Relaxed structures from a DFT study of adsorbed atomic S on the (111) surface of Cu (Fm-3m); unreconstructed, with the A step (close-packed, with a square microfacet), on the vicinal (557) surface with terraces 12.4 Å wide, one S per 7.6 Å of step

They can include metastable forms, forms that only their symmetry keeps from distorting, and reference structures, such as a clean host or a free molecule. Many lattices were held, and may come from another functional.

A slab (84 Cu and 1 S atoms), relaxed in PBEsol with the first 42 atoms held:
85
Lattice="7.5721 0 0 3.786 12.5568 0 0 0 23.7" pbc="T T F"
Cu 3.155 8.561 5.507
Cu 5.679 8.561 5.507
Cu 8.203 8.561 5.507
Cu 4.417 10.718 5.866
Cu 6.941 10.718 5.866
Cu 9.465 10.718 5.866
Cu 1.893 0.317 6.224
Cu 4.417 0.317 6.224
Cu 6.941 0.317 6.224
Cu 3.155 2.473 6.583
Cu 5.679 2.473 6.583
Cu 8.203 2.473 6.583
Cu 1.893 4.63 6.942
Cu 4.417 4.63 6.942
Cu 6.941 4.63 6.942
Cu 3.155 6.786 7.301
Cu 5.679 6.786 7.301
Cu 8.203 6.786 7.301
Cu 4.417 8.942 7.659
Cu 6.941 8.942 7.659
Cu 9.465 8.942 7.659
Cu 5.679 11.098 8.018
Cu 8.203 11.098 8.018
Cu 10.727 11.098 8.018
Cu 0.631 0.698 8.377
Cu 3.155 0.698 8.377
Cu 5.679 0.698 8.377
Cu 1.893 2.854 8.736
Cu 4.417 2.854 8.736
Cu 6.941 2.854 8.736
Cu 3.155 5.01 9.094
Cu 5.679 5.01 9.094
Cu 8.203 5.01 9.094
Cu 4.417 7.166 9.453
Cu 6.941 7.166 9.453
Cu 9.465 7.166 9.453
Cu 3.155 9.322 9.812
Cu 5.679 9.322 9.812
Cu 8.203 9.322 9.812
Cu 4.417 11.479 10.171
Cu 6.941 11.479 10.171
Cu 9.465 11.479 10.171
Cu 1.893 1.071 10.509
Cu 4.417 1.074 10.508
Cu 6.941 1.074 10.508
Cu 3.155 3.236 10.864
Cu 5.679 3.228 10.866
Cu 8.203 3.236 10.864
Cu 1.893 5.397 11.238
Cu 4.42 5.4 11.23
Cu 6.938 5.4 11.23
Cu 3.144 7.541 11.617
Cu 5.679 7.547 11.611
Cu 8.214 7.541 11.617
Cu 4.407 9.704 11.952
Cu 6.951 9.704 11.952
Cu 9.465 9.695 11.966
Cu 8.2 11.846 12.309
Cu 10.73 11.846 12.309
Cu 5.679 11.862 12.299
Cu 5.679 1.449 12.646
Cu 0.63 1.466 12.638
Cu 3.156 1.466 12.638
Cu 1.893 3.64 12.985
Cu 4.42 3.642 12.982
Cu 6.938 3.642 12.982
Cu 3.163 5.786 13.411
Cu 5.679 5.8 13.424
Cu 8.195 5.786 13.411
Cu 4.434 7.943 13.732
Cu 6.924 7.943 13.732
Cu 9.465 7.888 13.799
Cu 3.215 10.116 14.145
Cu 5.679 10.118 14.053
Cu 8.143 10.116 14.145
Cu 4.429 12.261 14.419
Cu 6.929 12.261 14.419
Cu 9.465 12.254 14.434
Cu 1.893 1.818 14.769
Cu 4.418 1.81 14.772
Cu 6.94 1.81 14.772
Cu 3.159 3.914 15.04
Cu 5.679 3.917 15.043
Cu 8.199 3.914 15.04
S 9.465 9.153 15.608

A slab (84 Cu and 1 S atoms), relaxed in PBEsol with the first 42 atoms held:
85
Lattice="7.5721 0 0 3.786 12.5568 0 0 0 23.7" pbc="T T F"
Cu 3.155 8.561 5.507
Cu 5.679 8.561 5.507
Cu 8.203 8.561 5.507
Cu 4.417 10.718 5.866
Cu 6.941 10.718 5.866
Cu 9.465 10.718 5.866
Cu 1.893 0.317 6.224
Cu 4.417 0.317 6.224
Cu 6.941 0.317 6.224
Cu 3.155 2.473 6.583
Cu 5.679 2.473 6.583
Cu 8.203 2.473 6.583
Cu 1.893 4.63 6.942
Cu 4.417 4.63 6.942
Cu 6.941 4.63 6.942
Cu 3.155 6.786 7.301
Cu 5.679 6.786 7.301
Cu 8.203 6.786 7.301
Cu 4.417 8.942 7.659
Cu 6.941 8.942 7.659
Cu 9.465 8.942 7.659
Cu 5.679 11.098 8.018
Cu 8.203 11.098 8.018
Cu 10.727 11.098 8.018
Cu 0.631 0.698 8.377
Cu 3.155 0.698 8.377
Cu 5.679 0.698 8.377
Cu 1.893 2.854 8.736
Cu 4.417 2.854 8.736
Cu 6.941 2.854 8.736
Cu 3.155 5.01 9.094
Cu 5.679 5.01 9.094
Cu 8.203 5.01 9.094
Cu 4.417 7.166 9.453
Cu 6.941 7.166 9.453
Cu 9.465 7.166 9.453
Cu 3.155 9.322 9.812
Cu 5.679 9.322 9.812
Cu 8.203 9.322 9.812
Cu 4.417 11.479 10.171
Cu 6.941 11.479 10.171
Cu 9.465 11.479 10.171
Cu 1.893 1.074 10.512
Cu 4.416 1.079 10.508
Cu 6.942 1.079 10.508
Cu 3.155 3.239 10.859
Cu 5.679 3.238 10.859
Cu 8.203 3.239 10.859
Cu 1.893 5.398 11.246
Cu 4.404 5.402 11.247
Cu 6.954 5.402 11.247
Cu 3.149 7.545 11.613
Cu 5.679 7.539 11.604
Cu 8.209 7.545 11.613
Cu 4.418 9.709 11.95
Cu 6.94 9.709 11.95
Cu 9.465 9.683 11.976
Cu 5.679 11.868 12.305
Cu 8.203 11.865 12.3
Cu 10.727 11.865 12.3
Cu 0.63 1.466 12.646
Cu 3.156 1.466 12.646
Cu 5.679 1.461 12.637
Cu 1.893 3.618 12.968
Cu 4.411 3.634 12.982
Cu 6.947 3.634 12.982
Cu 3.2 5.82 13.431
Cu 5.679 5.801 13.404
Cu 8.158 5.82 13.431
Cu 4.434 7.984 13.727
Cu 6.924 7.984 13.727
Cu 9.465 7.942 13.822
Cu 3.154 10.099 14.085
Cu 5.679 10.112 14.086
Cu 8.204 10.099 14.085
Cu 4.414 12.23 14.431
Cu 6.944 12.23 14.431
Cu 9.465 12.238 14.425
Cu 1.893 1.803 14.763
Cu 4.402 1.812 14.763
Cu 6.956 1.812 14.763
Cu 5.679 3.893 15.027
Cu 3.176 3.933 15.101
Cu 8.182 3.933 15.101
S 1.893 5.794 15.337

A slab (84 Cu and 1 S atoms), relaxed in PBEsol with the first 42 atoms held:
85
Lattice="7.5721 0 0 3.786 12.5568 0 0 0 23.7" pbc="T T F"
Cu 3.155 8.561 5.507
Cu 5.679 8.561 5.507
Cu 8.203 8.561 5.507
Cu 4.417 10.718 5.866
Cu 6.941 10.718 5.866
Cu 9.465 10.718 5.866
Cu 1.893 0.317 6.224
Cu 4.417 0.317 6.224
Cu 6.941 0.317 6.224
Cu 3.155 2.473 6.583
Cu 5.679 2.473 6.583
Cu 8.203 2.473 6.583
Cu 1.893 4.63 6.942
Cu 4.417 4.63 6.942
Cu 6.941 4.63 6.942
Cu 3.155 6.786 7.301
Cu 5.679 6.786 7.301
Cu 8.203 6.786 7.301
Cu 4.417 8.942 7.659
Cu 6.941 8.942 7.659
Cu 9.465 8.942 7.659
Cu 5.679 11.098 8.018
Cu 8.203 11.098 8.018
Cu 10.727 11.098 8.018
Cu 0.631 0.698 8.377
Cu 3.155 0.698 8.377
Cu 5.679 0.698 8.377
Cu 1.893 2.854 8.736
Cu 4.417 2.854 8.736
Cu 6.941 2.854 8.736
Cu 3.155 5.01 9.094
Cu 5.679 5.01 9.094
Cu 8.203 5.01 9.094
Cu 4.417 7.166 9.453
Cu 6.941 7.166 9.453
Cu 9.465 7.166 9.453
Cu 3.155 9.322 9.812
Cu 5.679 9.322 9.812
Cu 8.203 9.322 9.812
Cu 4.417 11.479 10.171
Cu 6.941 11.479 10.171
Cu 9.465 11.479 10.171
Cu 1.893 1.078 10.509
Cu 4.417 1.081 10.516
Cu 6.941 1.081 10.516
Cu 3.155 3.235 10.87
Cu 5.679 3.241 10.868
Cu 8.203 3.235 10.87
Cu 1.893 5.402 11.242
Cu 4.422 5.401 11.235
Cu 6.936 5.401 11.235
Cu 3.156 7.545 11.602
Cu 5.679 7.54 11.608
Cu 8.202 7.545 11.602
Cu 4.418 9.705 11.95
Cu 6.94 9.705 11.95
Cu 9.465 9.706 11.947
Cu 5.679 11.866 12.3
Cu 8.204 11.867 12.295
Cu 10.726 11.867 12.295
Cu 0.645 1.472 12.663
Cu 3.141 1.472 12.663
Cu 5.679 1.481 12.652
Cu 1.893 3.648 13.004
Cu 4.405 3.658 12.995
Cu 6.953 3.658 12.995
Cu 3.162 5.806 13.417
Cu 5.679 5.81 13.441
Cu 8.196 5.806 13.417
Cu 9.465 7.945 13.724
Cu 4.416 7.953 13.733
Cu 6.942 7.953 13.733
Cu 3.151 10.082 14.076
Cu 5.679 10.077 14.081
Cu 8.207 10.082 14.076
Cu 4.412 12.201 14.409
Cu 6.946 12.201 14.409
Cu 9.465 12.22 14.418
Cu 4.429 1.794 14.764
Cu 6.929 1.794 14.764
Cu 1.893 1.733 14.852
Cu 5.679 3.928 15.03
Cu 3.21 3.971 15.107
Cu 8.148 3.971 15.107
S 1.893 3.1 16.603

A slab (84 Cu and 1 S atoms), relaxed in PBEsol with the first 42 atoms held:
85
Lattice="7.5721 0 0 3.786 12.5568 0 0 0 23.7" pbc="T T F"
Cu 3.155 8.561 5.507
Cu 5.679 8.561 5.507
Cu 8.203 8.561 5.507
Cu 4.417 10.718 5.866
Cu 6.941 10.718 5.866
Cu 9.465 10.718 5.866
Cu 1.893 0.317 6.224
Cu 4.417 0.317 6.224
Cu 6.941 0.317 6.224
Cu 3.155 2.473 6.583
Cu 5.679 2.473 6.583
Cu 8.203 2.473 6.583
Cu 1.893 4.63 6.942
Cu 4.417 4.63 6.942
Cu 6.941 4.63 6.942
Cu 3.155 6.786 7.301
Cu 5.679 6.786 7.301
Cu 8.203 6.786 7.301
Cu 4.417 8.942 7.659
Cu 6.941 8.942 7.659
Cu 9.465 8.942 7.659
Cu 5.679 11.098 8.018
Cu 8.203 11.098 8.018
Cu 10.727 11.098 8.018
Cu 0.631 0.698 8.377
Cu 3.155 0.698 8.377
Cu 5.679 0.698 8.377
Cu 1.893 2.854 8.736
Cu 4.417 2.854 8.736
Cu 6.941 2.854 8.736
Cu 3.155 5.01 9.094
Cu 5.679 5.01 9.094
Cu 8.203 5.01 9.094
Cu 4.417 7.166 9.453
Cu 6.941 7.166 9.453
Cu 9.465 7.166 9.453
Cu 3.155 9.322 9.812
Cu 5.679 9.322 9.812
Cu 8.203 9.322 9.812
Cu 4.417 11.479 10.171
Cu 6.941 11.479 10.171
Cu 9.465 11.479 10.171
Cu 1.891 1.071 10.51
Cu 4.417 1.068 10.512
Cu 6.943 1.071 10.51
Cu 3.154 3.225 10.865
Cu 5.68 3.225 10.865
Cu 8.203 3.224 10.867
Cu 1.895 5.393 11.233
Cu 4.417 5.391 11.233
Cu 6.939 5.393 11.233
Cu 3.159 7.538 11.607
Cu 5.675 7.538 11.607
Cu 8.203 7.532 11.59
Cu 4.417 9.697 11.96
Cu 6.925 9.694 11.957
Cu 9.481 9.694 11.957
Cu 5.672 11.842 12.314
Cu 8.203 11.84 12.311
Cu 10.734 11.842 12.314
Cu 3.151 1.444 12.646
Cu 5.683 1.444 12.646
Cu 0.631 1.434 12.659
Cu 1.894 3.639 12.981
Cu 4.417 3.632 12.981
Cu 6.94 3.639 12.981
Cu 3.155 5.79 13.424
Cu 5.679 5.79 13.424
Cu 8.203 5.786 13.417
Cu 4.417 7.917 13.729
Cu 6.953 7.912 13.717
Cu 9.454 7.912 13.717
Cu 3.091 10.03 14.134
Cu 5.743 10.03 14.134
Cu 8.203 10.066 14.057
Cu 6.955 12.232 14.428
Cu 9.451 12.232 14.428
Cu 4.417 12.292 14.5
Cu 1.903 1.83 14.762
Cu 4.417 1.805 14.772
Cu 6.931 1.83 14.762
Cu 3.159 3.916 15.043
Cu 5.675 3.916 15.043
Cu 8.203 3.925 15.045
S 4.417 10.529 15.812
